Relaxed point defects in La3N2 (R-3m)

Each is one defect in a periodic cell, named by the atoms that it adds and removes. Nearby atoms may have rearranged, and its site needn't be the most stable one. Unless it was free, the lattice is the bulk crystal's, which may come from another functional.

One N vacancy (La30N19), relaxed in r2SCAN:
49
Lattice="-9.2459 3.2029 0 -3.6984 -4.2705 -9.7695 -9.2459 -9.6086 0" pbc="T T T"
La -18.491 -10.669 -9.762
La -14.793 -10.667 -9.76
La -11.092 -4.281 -9.751
La -3.711 -4.275 -9.762
N -12.954 -11.756 -8.113
N -18.514 -8.564 -8.12
N -14.788 -8.566 -8.12
N -11.099 -8.558 -8.129
N -12.917 -5.341 -8.11
N -9.241 -5.311 -8.118
N -5.539 -5.318 -8.121
N -11.11 -2.131 -8.101
N -7.403 -2.113 -8.107
La -9.354 -9.679 -6.811
La -20.358 -9.614 -6.836
La -16.646 -9.569 -6.838
La -12.933 -9.616 -6.831
La -14.663 -6.481 -6.815
La -11.061 -6.438 -6.838
La -7.4 -6.277 -6.82
La -12.968 -3.227 -6.845
La -9.243 -3.188 -6.842
La -5.566 -3.193 -6.84
La -16.65 -7.486 -2.91
La -12.94 -7.454 -2.933
La -9.251 -7.476 -2.926
La -14.805 -4.265 -2.927
La -11.082 -4.259 -2.927
La -7.402 -4.276 -2.948
La -12.946 -1.067 -2.907
La -9.225 -1.086 -2.913
La -5.548 -1.056 -2.928
La -1.859 -1.066 -2.95
N -14.786 -8.526 -1.676
N -11.092 -8.548 -1.685
N -16.642 -5.351 -1.684
N -9.243 -5.34 -1.678
N -5.553 -5.339 -1.656
N -11.099 -2.131 -1.65
N -3.695 -2.132 -1.652
N -12.943 -5.309 -1.633
N -7.365 -2.145 -1.627
N -9.274 1.057 -1.629
La -7.401 -6.404 -0.007
La -12.945 -3.256 -0.023
La -9.232 -3.211 0
La -5.596 -3.175 -0.029
La -11.045 0.026 -0.034
La -3.697 0.005 -0.016
